Relaxed crystal structures

Al4Bi3As (P-43m), relaxed in r2SCAN+rVV10:
{"group": "P-43m", "cell": {"a": 6.166}, "sites": [["Al", "4e", 0.2366, 0.2366, 0.2366], ["Bi", "3c", 0, 0.5, 0.5], ["As", "1a", 0, 0, 0]]}
